Relaxed structures: Fd-3m NdPt2(100) on I4/mmm Mn2Au(001)

2 cells of NdPt2(100) on 5 of Mn2Au(001), with [010] along [2-10]; the film is strained by −4.5% and −4.5% in the plane and +5.8% along its normal. The learned potential PET-MAD placed the film on the substrate, for up to three pairs of terminations. DFT then relaxed up to 6 Å on each side of the interface, with the rest of the substrate held and the rest of the film rigid, and the same atoms of each slab alone.

The interface (15 Au, 30 Mn, 12 Nd and 24 Pt atoms), relaxed in r2SCAN+rVV10:
81
Lattice="3.3062 6.6124 0 -6.6124 3.3062 0 0 0 38.4" pbc="T T F"
Au -1.653 1.653 7.048
Au -4.959 4.959 7.048
Au -1.653 4.959 7.048
Au 1.653 4.959 7.048
Au -1.653 8.265 7.048
Mn 0 0 8.474
Mn -3.306 3.306 8.474
Mn 0 3.306 8.474
Mn -3.306 6.612 8.474
Mn 0 6.612 8.474
Mn -1.653 1.653 9.849
Mn -4.959 4.959 9.849
Mn -1.653 4.959 9.849
Mn 1.653 4.959 9.849
Mn -1.653 8.265 9.849
Au 0 0 11.275
Au -3.306 3.306 11.275
Au 0 3.306 11.275
Au -3.306 6.612 11.275
Au 0 6.612 11.275
Mn -1.653 1.653 12.701
Mn -4.959 4.959 12.701
Mn -1.653 4.959 12.701
Mn 1.653 4.959 12.701
Mn -1.653 8.265 12.701
Mn -0.006 0.01 14.08
Mn -3.33 3.309 14.079
Mn 0.002 3.331 14.073
Mn -3.324 6.597 14.068
Mn 0.006 6.608 14.074
Au -1.647 1.682 15.486
Au -5.005 4.978 15.516
Au -1.689 4.962 15.469
Au 1.693 4.958 15.501
Au -1.681 8.247 15.464
Mn -3.39 3.353 16.91
Mn 0.011 3.371 16.922
Mn 0.031 6.57 16.853
Mn -3.358 6.596 16.967
Mn -3.305 9.912 16.98
Mn -1.749 1.804 18.205
Mn -1.762 4.915 18.226
Mn -1.557 8.165 18.159
Mn -5.166 4.98 18.449
Mn 1.765 5.054 18.434
Pt -0.109 6.582 19.492
Pt -0.083 3.587 19.607
Pt -3.345 3.393 19.756
Pt -2.81 9.399 19.898
Nd -3.259 6.439 20.51
Nd -1.254 1.311 21.047
Pt -1.038 8.256 21.772
Pt -4.966 4.217 21.956
Pt -0.074 5.814 22.023
Pt 0.822 3.409 22.155
Nd -2.171 3.918 22.709
Nd -3.752 8.699 22.994
Pt 0.761 7.63 23.906
Pt -0.028 1.682 24.044
Pt -4.147 5.8 24.043
Pt -1.687 6.71 24.025
Nd -4.557 2.958 24.978
Nd 0.318 4.601 25.013
Pt -1.711 2.527 26.026
Pt -2.536 5.004 26.011
Pt 2.423 6.657 26.011
Pt -3.365 7.486 26.026
Nd -5.434 5.425 27.042
Nd -0.475 7.078 27.042
Pt -3.366 3.359 28.108
Pt -0.894 4.188 28.111
Pt 1.593 5.012 28.108
Pt -2.547 9.147 28.111
Nd -1.302 1.287 29.123
Nd -2.955 6.247 29.123
Pt 0.772 3.325 30.146
Pt -0.881 8.284 30.146
Pt -5.015 4.201 30.174
Pt -0.056 5.854 30.174
Nd -2.125 3.764 31.22
Nd -3.778 8.724 31.22

The strained slab of Fd-3m NdPt2(100) alone (12 Nd and 24 Pt atoms), relaxed in r2SCAN+rVV10:
36
Lattice="3.3062 6.6124 0 -6.6124 3.3062 0 0 0 25.6" pbc="T T F"
Pt -3.348 3.37 7.292
Pt -0.874 4.194 7.292
Pt 1.612 5.023 7.292
Pt -2.527 9.153 7.292
Nd -1.284 1.301 7.638
Nd -2.938 6.261 7.638
Pt 0.785 3.363 9.24
Pt -5.004 4.193 9.244
Pt -0.044 5.846 9.244
Pt -0.868 8.322 9.24
Nd -2.109 3.78 10.044
Nd -3.762 8.74 10.044
Pt -0.032 1.72 11.244
Pt -4.181 5.846 11.237
Pt -1.685 6.679 11.244
Pt 0.778 7.499 11.237
Nd -4.587 2.951 12.227
Nd 0.372 4.604 12.227
Pt -1.694 2.531 13.24
Pt -2.519 5.009 13.226
Pt 2.441 6.662 13.226
Pt -3.347 7.491 13.24
Nd -5.416 5.429 14.257
Nd -0.457 7.082 14.257
Pt -3.349 3.363 15.322
Pt -0.877 4.192 15.325
Pt 1.61 5.016 15.322
Pt -2.53 9.151 15.325
Nd -1.284 1.292 16.337
Nd -2.937 6.251 16.337
Pt 0.79 3.329 17.361
Pt -4.998 4.205 17.388
Pt -0.039 5.858 17.388
Pt -0.863 8.289 17.361
Nd -2.107 3.769 18.434
Nd -3.76 8.728 18.434

The interface (15 Au, 30 Mn, 12 Nd and 24 Pt atoms), relaxed in r2SCAN+rVV10:
81
Lattice="3.3062 6.6124 0 -6.6124 3.3062 0 0 0 38.4" pbc="T T F"
Au -1.653 1.653 6.911
Au -4.959 4.959 6.911
Au -1.653 4.959 6.911
Au 1.653 4.959 6.911
Au -1.653 8.265 6.911
Mn 0 0 8.337
Mn -3.306 3.306 8.337
Mn 0 3.306 8.337
Mn -3.306 6.612 8.337
Mn 0 6.612 8.337
Mn -1.653 1.653 9.711
Mn -4.959 4.959 9.711
Mn -1.653 4.959 9.711
Mn 1.653 4.959 9.711
Mn -1.653 8.265 9.711
Au 0 0 11.137
Au -3.306 3.306 11.137
Au 0 3.306 11.137
Au -3.306 6.612 11.137
Au 0 6.612 11.137
Mn -1.653 1.653 12.563
Mn -4.959 4.959 12.563
Mn -1.653 4.959 12.563
Mn 1.653 4.959 12.563
Mn -1.653 8.265 12.563
Mn -0.011 0.005 13.923
Mn -3.302 3.312 13.941
Mn -0.008 3.298 13.941
Mn -3.298 6.605 13.923
Mn -0.001 6.611 13.933
Au -4.963 4.957 15.335
Au 1.639 4.951 15.315
Au -1.644 8.268 15.316
Au -1.659 1.666 15.381
Au -1.653 4.942 15.38
Mn -6.594 3.325 16.713
Mn -3.332 6.585 16.715
Mn -0.004 6.608 16.787
Mn -3.288 3.275 16.858
Mn -0.03 3.332 16.858
Mn 1.742 5.024 18.021
Mn -1.752 8.184 18.025
Mn -4.968 4.958 18.092
Mn -1.714 1.538 18.323
Mn -1.614 5.064 18.315
Pt -3.354 6.65 19.415
Pt -3.277 9.86 19.407
Nd -3.804 2.982 20.332
Nd 0.472 3.643 20.34
Pt 1.123 7.241 21.011
Pt -1.19 5.956 21.062
Pt 0.318 1.193 21.756
Pt -3.709 5.419 21.771
Nd -3.317 8.262 22.076
Nd -1.681 3.296 22.75
Pt 0.501 5.361 23.28
Pt -0.515 7.79 23.308
Pt -4.579 3.683 23.644
Pt 1.199 2.849 23.683
Nd -0.898 0.682 24.538
Nd -2.481 5.889 24.535
Pt -2.93 2.87 25.557
Pt -0.449 3.697 25.56
Pt 2.029 4.523 25.557
Pt -2.103 8.656 25.56
Nd -5.002 4.953 26.635
Nd -0.043 6.606 26.635
Pt -1.295 2.083 27.643
Pt -2.115 4.557 27.599
Pt 2.844 6.21 27.599
Pt -2.949 7.042 27.643
Nd -4.173 2.459 28.777
Nd 0.787 4.113 28.777
Pt 0.36 1.276 29.675
Pt -3.769 5.397 29.686
Pt -1.293 6.235 29.675
Pt 1.19 7.05 29.686
Nd -1.591 2.969 31.208
Nd -3.244 7.928 31.208
Pt -4.512 3.44 31.417
Pt 0.447 5.093 31.417

The strained slab of Fd-3m NdPt2(100) alone (12 Nd and 24 Pt atoms), relaxed in r2SCAN+rVV10:
36
Lattice="3.3062 6.6124 0 -6.6124 3.3062 0 0 0 25.6" pbc="T T F"
Pt -2.918 6.985 6.993
Pt 2.832 6.144 7.116
Nd -4.161 2.53 7.425
Nd 0.737 4.116 7.47
Pt 0.259 1.502 8.717
Pt -3.7 5.131 8.72
Pt -1.204 5.93 8.704
Pt 1.053 7.339 8.658
Nd -3.302 8.136 9.653
Nd -1.706 3.281 9.881
Pt -4.691 3.487 10.611
Pt 0.597 5.246 10.59
Pt 1.319 2.727 10.9
Pt -0.465 7.634 10.898
Nd -0.851 0.746 11.82
Nd -2.51 5.732 11.882
Pt -2.934 2.866 12.806
Pt -0.454 3.694 12.809
Pt 2.025 4.519 12.806
Pt -2.107 8.653 12.809
Nd -5.006 4.949 13.884
Nd -0.047 6.602 13.884
Pt -2.119 4.553 14.848
Pt 2.84 6.207 14.848
Pt -1.3 2.08 14.893
Pt -2.953 7.039 14.893
Nd -4.177 2.456 16.027
Nd 0.783 4.109 16.027
Pt 0.355 1.272 16.925
Pt -3.773 5.393 16.936
Pt -1.298 6.232 16.925
Pt 1.186 7.046 16.936
Nd -1.595 2.966 18.457
Nd -3.248 7.925 18.457
Pt -4.516 3.437 18.667
Pt 0.443 5.09 18.667

The interface (15 Au, 30 Mn, 12 Nd and 24 Pt atoms), relaxed in r2SCAN+rVV10:
81
Lattice="3.3062 6.6124 0 -6.6124 3.3062 0 0 0 38.4" pbc="T T F"
Au -1.653 1.653 7.101
Au -4.959 4.959 7.101
Au -1.653 4.959 7.101
Au 1.653 4.959 7.101
Au -1.653 8.265 7.101
Mn 0 0 8.527
Mn -3.306 3.306 8.527
Mn 0 3.306 8.527
Mn -3.306 6.612 8.527
Mn 0 6.612 8.527
Mn -1.653 1.653 9.901
Mn -4.959 4.959 9.901
Mn -1.653 4.959 9.901
Mn 1.653 4.959 9.901
Mn -1.653 8.265 9.901
Au 0 0 11.327
Au -3.306 3.306 11.327
Au 0 3.306 11.327
Au -3.306 6.612 11.327
Au 0 6.612 11.327
Mn -1.653 1.653 12.753
Mn -4.959 4.959 12.753
Mn -1.653 4.959 12.753
Mn 1.653 4.959 12.753
Mn -1.653 8.265 12.753
Mn -3.308 3.299 14.136
Mn -0.027 3.308 14.114
Mn -3.283 6.611 14.113
Mn 0.003 6.618 14.135
Mn -3.306 9.916 14.133
Au 1.669 4.944 15.48
Au -4.978 4.973 15.476
Au -1.654 4.962 15.55
Au -1.666 1.656 15.583
Au -1.638 8.255 15.582
Mn -0.083 3.352 16.942
Mn -3.233 6.567 16.942
Mn -3.385 3.321 17.028
Mn 0.08 6.592 17.037
Mn -3.303 9.913 17.061
Mn 1.729 4.743 18.101
Mn -5.041 5.184 18.088
Mn -1.687 1.84 18.468
Mn -1.654 4.957 18.474
Mn -1.629 8.055 18.467
Pt 0.151 3.241 19.743
Pt -3.47 6.661 19.745
Nd -4.136 3.849 20.326
Nd 0.818 6.038 20.375
Pt -1.836 2.185 21.156
Pt -1.538 7.804 21.176
Nd -1.685 5.012 22.182
Nd -0.015 0.093 22.334
Pt -4.55 5.481 22.935
Pt -3.714 2.938 23.145
Pt 1.222 4.558 23.125
Pt 0.368 7.087 23.11
Nd -0.854 2.597 24.241
Nd -2.513 7.5 24.232
Pt -5.409 3.844 25.109
Pt -2.946 4.655 25.133
Pt 2.026 6.305 25.142
Pt -0.444 5.487 25.156
Nd -3.342 1.763 26.206
Nd 1.617 3.416 26.206
Pt -0.447 1.338 27.17
Pt -1.277 3.827 27.154
Pt -2.1 6.297 27.17
Pt -2.93 8.786 27.154
Nd -4.172 4.244 28.417
Nd 0.788 5.897 28.417
Pt -2.084 2.185 29.196
Pt 0.365 3.003 29.189
Pt -3.737 7.144 29.196
Pt -1.288 7.962 29.189
Nd -0.046 0.115 31.062
Nd -1.699 5.074 31.062
Pt -3.764 3.029 31.187
Pt 1.196 4.682 31.187
Pt -4.585 5.476 31.193
Pt 0.374 7.13 31.193

The strained slab of Fd-3m NdPt2(100) alone (12 Nd and 24 Pt atoms), relaxed in r2SCAN+rVV10:
36
Lattice="3.3062 6.6124 0 -6.6124 3.3062 0 0 0 25.6" pbc="T T F"
Nd 0.768 2.398 6.802
Nd 0.528 5.952 7.753
Pt -4.038 7.238 8.569
Nd -2.744 4.617 8.746
Pt -2.047 1.761 8.885
Pt -1.423 7.534 9.01
Pt 0.003 3.392 9.118
Nd -6.444 3.331 9.687
Pt -3.772 2.932 10.883
Pt -4.668 5.428 10.888
Pt 1.415 4.705 10.962
Pt 0.422 7.079 11.082
Nd -2.434 7.219 11.739
Nd -0.942 2.665 11.782
Pt -5.41 3.725 12.923
Pt -2.931 4.559 12.981
Pt -0.381 5.345 13.008
Pt 2.079 6.233 13.028
Nd -3.306 1.669 14.006
Nd 1.653 3.322 14.006
Pt -0.41 1.245 14.97
Pt -1.24 3.733 14.954
Pt -2.063 6.204 14.97
Pt -2.893 8.693 14.954
Nd -4.135 4.151 16.217
Nd 0.824 5.804 16.217
Pt -2.048 2.091 16.996
Pt 0.401 2.91 16.989
Pt -3.701 7.051 16.996
Pt -1.252 7.869 16.989
Nd -0.01 0.022 18.862
Nd -1.663 4.981 18.862
Pt -3.727 2.936 18.987
Pt 1.232 4.589 18.987
Pt -4.549 5.383 18.993
Pt 0.41 7.036 18.993
